Relaxed structures: Ni13Ga9 with Ag on 1 of 13 Ni sites

The cell and atoms relaxed within their starting symmetry. The learned potential PET-MAD chose the sites of any additives.

The crystal (AgGa9Ni12), relaxed in r2SCAN:
{"group": "P-1", "cell": {"a": 6.335, "b": 6.348, "c": 7.958, "alpha": 107.29, "beta": 108.34, "gamma": 103.17}, "sites": [["Ag", "1b", 0, 0, 0.5], ["Ga", "1e", 0.5, 0.5, 0], ["Ga", "2i", 0.0071, 0.7216, 0.1765], ["Ga", "2i", 0.031, 0.3064, 0.3303], ["Ga", "2i", 0.4394, 0.1669, 0.1918], ["Ga", "2i", 0.4715, 0.1708, 0.6344], ["Ni", "1a", 0, 0, 0], ["Ni", "1h", 0.5, 0.5, 0.5], ["Ni", "2i", 0.2344, 0.4483, 0.1632], ["Ni", "2i", 0.2445, 0.4535, 0.681], ["Ni", "2i", 0.2449, 0.7399, 0.9901], ["Ni", "2i", 0.245, 0.7344, 0.4992], ["Ni", "2i", 0.2975, 0.0635, 0.8467]]}
